Relaxed point defects in In6MoO12 (R-3)

Each is one defect in a periodic cell, named by the atoms that it adds and removes. Nearby atoms may have rearranged, and its site needn't be the most stable one. Unless it was free, the lattice is the bulk crystal's, which may come from another functional.

Mn in place of one In atom (In23MnMo4O48, charge +4), loosely relaxed in r2SCAN:
76
Lattice="-4.7544 -8.2349 0 4.7544 -8.2349 0 0 -5.49 11.9321" pbc="T T T"
In 1.281 -9.224 0.18
In 0.87 -13.112 0.255
In -2.265 -10.663 0.255
O -1.15 -12.583 0.509
O 1.988 -11.159 0.5
O -0.902 -9.171 0.585
O -3.688 -6.931 0.999
O -4.14 -9.675 1.106
O 3.193 -8.039 1.072
O -0.899 -6.758 1.944
O 1.607 -5.727 1.979
O -0.648 -3.943 2.007
O 0.829 -12.775 2.434
O 1.139 -9.346 2.359
O -2.051 -10.857 2.524
In -1.388 -12.801 2.712
In 2.141 -11.194 2.745
In -0.838 -8.89 2.826
Mo -0.076 -5.42 2.98
In 1.324 -14.727 3.089
In 2.45 -7.808 3.069
In -3.961 -10.217 3.178
O -0.818 -14.648 3.559
O -2.749 -8.369 3.617
O 3.482 -9.797 3.705
O 0.628 -7.204 4.038
O -1.615 -5.454 4.088
O 0.95 -4.403 4.155
O 1.403 -11.473 4.825
O -0.686 -9.757 4.834
O -0.944 -12.96 5.336
O 0.921 -14.81 5.448
O -3.87 -10.126 5.374
O -1.646 -15.925 5.519
Mn -0.739 -14.515 5.847
In 3.526 -9.908 5.829
In -2.447 -8.693 5.777
Mo 0.216 -10.853 6.059
In 0.82 -7.346 6.11
In 2.52 -13.422 6.161
In -3.395 -12.009 6.214
O 3.864 -11.873 6.53
O -1.244 -7.146 6.458
O -2.717 -13.94 6.617
O 1.243 -9.49 6.748
O -1.53 -10.813 6.936
O 0.767 -12.197 7.193
O -0.485 -14.672 7.475
O 1.531 -16.626 7.843
O -0.952 -17.638 7.852
O 0.761 -7.308 8.327
O 2.751 -13.572 8.377
O -3.606 -12.037 8.41
In -1.386 -7.286 8.706
In -2.592 -14.076 8.825
In 3.883 -11.722 8.756
Mo 0.087 -16.594 9.046
In -2.041 -10.835 9.098
In 1.399 -9.128 9.149
In 0.897 -12.991 9.218
O -0.831 -9.2 9.41
O -1.139 -12.742 9.517
O 2.027 -11.07 9.498
O -1.622 -16.037 9.767
O 0.89 -15.144 9.902
O 0.562 -17.933 10.071
O -0.981 -6.802 10.843
O -3.212 -13.937 10.89
O 4.091 -12.249 10.892
O -1.978 -10.804 11.313
O 0.853 -12.793 11.39
O 1.136 -9.272 11.36
In 2.191 -11.243 11.75
In -0.883 -8.941 11.681
In -1.45 -12.767 11.785
Mo 4.68 -13.769 11.881

Mn in place of one In atom (In23MnMo4O48, charge +2, atomic moments summing to 2 μB), loosely relaxed in r2SCAN:
76
Lattice="-4.7544 -8.2349 0 4.7544 -8.2349 0 0 -5.49 11.9321" pbc="T T T"
Mo -4.746 -8.245 0.01
In -2.199 -10.702 0.208
In 1.383 -9.219 0.169
In 0.858 -13.11 0.302
O 1.964 -11.19 0.528
O -0.86 -9.175 0.54
O -1.137 -12.598 0.571
O 0.917 -15.189 1.124
O -4.102 -9.705 1.066
O 3.153 -8.056 1.063
O -0.886 -6.758 1.866
O -0.693 -4.023 1.947
O 1.615 -5.704 1.974
O 1.137 -9.359 2.38
O 0.803 -12.786 2.505
O -1.999 -10.805 2.468
In 2.155 -11.221 2.781
In -0.84 -8.896 2.806
In -1.442 -12.748 2.887
Mo -0.069 -5.474 2.944
In 2.479 -7.889 3.128
In -3.906 -10.269 3.188
In 1.236 -14.691 3.26
O 3.578 -9.837 3.578
O -2.746 -8.354 3.567
O -0.941 -14.636 3.686
O 0.598 -7.149 4.006
O 1.004 -4.244 4.028
O -1.563 -5.433 4.089
O -0.731 -9.789 4.826
O 1.599 -11.247 4.898
O -0.819 -12.701 5.19
O -3.889 -10.063 5.408
O 0.944 -14.787 5.464
O 2.965 -7.884 5.496
Mn -0.917 -14.44 5.786
In 3.441 -9.962 5.769
In -2.581 -8.515 5.755
Mo 0.09 -10.951 6.039
In -3.397 -11.977 6.148
In 0.856 -7.448 6.096
In 2.485 -13.424 6.171
O -2.706 -13.919 6.412
O 3.896 -11.901 6.527
O -1.198 -7.15 6.473
O 1.005 -9.545 6.893
O -1.55 -10.853 7.011
O 0.825 -12.234 7.178
O -0.624 -14.745 7.492
O -0.941 -17.676 7.86
O 1.574 -16.629 7.887
O 0.82 -7.27 8.327
O 2.79 -13.586 8.4
O -3.58 -12.098 8.378
In -2.486 -14.087 8.732
In -1.319 -7.274 8.735
In 3.913 -11.746 8.754
Mo 0.085 -16.597 9.014
In -2.104 -10.807 9.127
In 1.398 -9.159 9.118
In 0.927 -12.994 9.191
O -1.11 -12.699 9.498
O 2.052 -11.091 9.5
O -0.835 -9.203 9.455
O -1.638 -16.103 9.822
O 0.831 -15.123 9.901
O 0.607 -17.919 10.071
O -3.219 -13.864 10.854
O 4.115 -12.226 10.898
O -1.028 -6.799 10.895
O -2.02 -10.842 11.35
O 0.884 -12.789 11.374
O 1.147 -9.304 11.364
In -1.337 -12.78 11.709
In -0.875 -8.92 11.697
In 2.242 -11.261 11.765

Mn in place of one In atom (In23MnMo4O48, atomic moments summing to 3.8 μB), loosely relaxed in r2SCAN:
76
Lattice="-4.7544 -8.2349 0 4.7544 -8.2349 0 0 -5.49 11.9321" pbc="T T T"
Mo -4.741 -8.231 0.016
In 0.856 -13.07 0.221
In -2.198 -10.689 0.15
In 1.383 -9.197 0.191
O -1.13 -12.589 0.532
O 1.959 -11.162 0.549
O -0.84 -9.183 0.534
O -4.1 -9.702 1.039
O 0.9 -15.169 1.126
O 3.164 -8.041 1.102
O -0.847 -6.828 1.893
O 1.625 -5.622 1.924
O -0.717 -4.061 1.925
O -1.998 -10.785 2.407
O 1.139 -9.325 2.431
O 0.8 -12.788 2.461
In -1.418 -12.749 2.796
In 2.176 -11.247 2.798
In -0.867 -8.938 2.813
Mo -0.037 -5.515 2.98
In -3.891 -10.298 3.186
In 2.542 -7.933 3.209
In 1.243 -14.683 3.263
O 3.625 -9.873 3.512
O -2.789 -8.375 3.542
O -0.932 -14.583 3.796
O 0.711 -6.893 4.048
O -1.629 -5.442 4.047
O 0.913 -4.162 4.012
O -0.932 -11.996 4.793
O 1.66 -11.2 4.933
O -0.551 -9.327 4.959
O -3.866 -10.068 5.429
O 2.771 -8.142 5.428
O 0.999 -14.86 5.497
In 3.422 -10.068 5.764
In -2.501 -8.532 5.761
Mn -0.863 -14.672 5.851
Mo 0.002 -11.009 5.983
In -3.364 -12.019 6.128
In 0.82 -7.633 6.107
In 2.489 -13.438 6.157
O -2.591 -13.947 6.412
O 3.938 -11.98 6.51
O -1.169 -7.073 6.513
O -1.589 -10.814 7.033
O 0.957 -9.659 7.036
O 0.665 -12.401 7.053
O -0.644 -15.074 7.702
O -0.874 -17.83 7.895
O 1.62 -16.607 7.884
O 2.757 -13.555 8.411
O -3.583 -12.141 8.37
O 0.827 -7.263 8.35
In -2.466 -14.08 8.702
In 3.916 -11.706 8.747
In -1.328 -7.247 8.747
Mo 0.046 -16.506 8.915
In -2.192 -10.742 9.137
In 1.35 -9.19 9.122
In 0.892 -13.005 9.169
O -1.122 -12.664 9.492
O 2.014 -11.128 9.505
O -0.872 -9.169 9.508
O -1.654 -16.22 9.901
O 0.679 -17.9 10.008
O 0.85 -15.136 9.973
O 3.732 -14.998 10.905
O -3.189 -13.851 10.869
O 4.116 -12.221 10.889
O 0.872 -12.778 11.381
O -2.003 -10.843 11.374
O 1.127 -9.318 11.367
In -1.326 -12.775 11.723
In 2.226 -11.247 11.743
In -0.879 -8.918 11.74

Mn in place of one In atom (In23MnMo4O48, charge +1, atomic moments summing to 2.9 μB), loosely relaxed in r2SCAN:
76
Lattice="-4.7544 -8.2349 0 4.7544 -8.2349 0 0 -5.49 11.9321" pbc="T T T"
Mo -4.731 -8.247 0.009
In 0.833 -13.092 0.237
In -2.211 -10.699 0.168
In 1.369 -9.21 0.17
O 1.973 -11.175 0.538
O -0.877 -9.172 0.539
O -1.147 -12.578 0.565
O 3.14 -8.043 1.049
O 0.91 -15.184 1.132
O -4.102 -9.687 1.077
O -0.878 -6.785 1.885
O 1.624 -5.691 1.963
O -0.691 -4.048 1.954
O 1.122 -9.345 2.392
O 0.801 -12.79 2.482
O -2.008 -10.794 2.47
In 2.157 -11.225 2.781
In -0.863 -8.91 2.799
In -1.442 -12.745 2.851
Mo -0.057 -5.498 2.968
In 2.502 -7.897 3.123
In -3.919 -10.275 3.216
In 1.243 -14.688 3.256
O 3.573 -9.832 3.562
O -2.76 -8.359 3.578
O -0.942 -14.616 3.724
O 0.662 -7.075 4.031
O 0.995 -4.221 4.027
O -1.573 -5.449 4.087
O 1.632 -11.234 4.897
O -0.676 -9.647 4.877
O -0.804 -12.485 5.073
O -3.916 -10.07 5.429
O 0.945 -14.8 5.477
O 2.99 -7.947 5.498
Mn -0.916 -14.574 5.777
In 3.324 -10.021 5.815
In -2.546 -8.56 5.778
Mo -0.009 -11.066 5.948
In -3.436 -11.999 6.149
In 0.867 -7.54 6.117
In 2.48 -13.45 6.184
O -2.637 -13.933 6.366
O 3.894 -11.954 6.523
O -1.181 -7.138 6.47
O 1.142 -9.567 6.876
O -1.56 -10.76 7.029
O 0.77 -12.24 7.168
O -0.648 -14.93 7.645
O -0.87 -17.791 7.893
O 1.599 -16.562 7.873
O 0.821 -7.24 8.334
O 2.77 -13.573 8.412
O -3.575 -12.129 8.356
In -2.438 -14.097 8.713
In -1.315 -7.258 8.732
In 3.919 -11.723 8.762
Mo 0.052 -16.51 8.929
In -2.166 -10.759 9.134
In 1.376 -9.192 9.051
In 0.902 -12.997 9.192
O -1.126 -12.655 9.503
O 2.036 -11.112 9.518
O -0.844 -9.186 9.465
O -1.66 -16.175 9.859
O 0.674 -17.855 10.017
O 0.83 -15.112 9.96
O -0.603 -20.411 10.909
O -3.205 -13.858 10.857
O -1.003 -6.773 10.891
O 0.864 -12.772 11.388
O -2.023 -10.835 11.367
O 1.128 -9.311 11.365
In -1.335 -12.767 11.712
In -0.88 -8.927 11.702
In 2.237 -11.255 11.755

Mn in place of one In atom (In23MnMo4O48, charge +3, atomic moments summing to 1 μB), loosely relaxed in r2SCAN:
76
Lattice="-4.7544 -8.2349 0 4.7544 -8.2349 0 0 -5.49 11.9321" pbc="T T T"
Mo 4.707 -8.286 0.008
In -2.257 -10.67 0.168
In 1.268 -9.22 0.219
In 0.888 -13.11 0.261
O -1.125 -12.591 0.515
O 2.008 -11.134 0.538
O -0.886 -9.192 0.586
O 3.161 -8.016 1.042
O -3.723 -6.957 1.057
O 0.534 -1.478 1.103
O -0.826 -6.849 1.998
O 1.631 -5.685 1.991
O -0.692 -4.062 2.004
O 0.846 -12.787 2.445
O -2.085 -10.809 2.435
O 1.113 -9.292 2.437
In -1.397 -12.771 2.743
In 2.153 -11.19 2.796
In -0.92 -8.997 2.824
Mo -0.066 -5.491 3.027
In 2.506 -7.818 3.097
In 1.253 -14.731 3.165
In -3.984 -10.281 3.227
O 3.522 -9.768 3.604
O -2.807 -8.383 3.648
O -0.856 -14.625 3.727
O -1.649 -5.54 4.1
O 0.865 -4.151 4.111
O 0.829 -6.861 4.172
O -0.782 -11.949 4.668
O 1.734 -11.325 4.955
O -0.491 -9.33 4.966
O -3.99 -10.038 5.46
O 0.767 -14.77 5.61
O 2.956 -7.955 5.562
In 3.339 -10.077 5.839
In -2.493 -8.689 5.815
Mo 0.038 -11.075 5.926
Mn -0.904 -14.795 5.965
O -2.104 -13.682 6.043
In 0.67 -7.772 6.034
In 2.49 -13.418 6.156
In -3.437 -11.944 6.168
O -1.298 -7.115 6.48
O 3.93 -11.988 6.581
O -1.621 -10.698 6.933
O 1.217 -9.674 6.898
O 0.561 -12.364 7.106
O -0.769 -15.036 7.666
O -0.852 -17.831 7.921
O 1.528 -16.536 7.875
O 0.858 -7.226 8.146
O -3.515 -12.242 8.326
O 2.704 -13.58 8.384
In -1.324 -7.254 8.691
In 3.939 -11.791 8.773
In -2.487 -14.179 8.944
Mo 0.089 -16.642 9.023
In 1.384 -9.209 9.044
In -2.073 -10.833 9.104
In 0.896 -13.005 9.238
O -0.825 -9.178 9.398
O -1.121 -12.711 9.534
O 2.037 -11.145 9.512
O -1.68 -16.209 9.836
O 0.733 -17.971 10.038
O 0.77 -15.156 9.967
O -0.923 -6.774 10.806
O 4.181 -12.243 10.875
O -3.126 -13.982 10.96
O 1.125 -9.305 11.342
O 0.852 -12.786 11.428
O -1.952 -10.814 11.356
In -0.867 -8.927 11.703
In -1.395 -12.765 11.812
In 2.211 -11.24 11.75
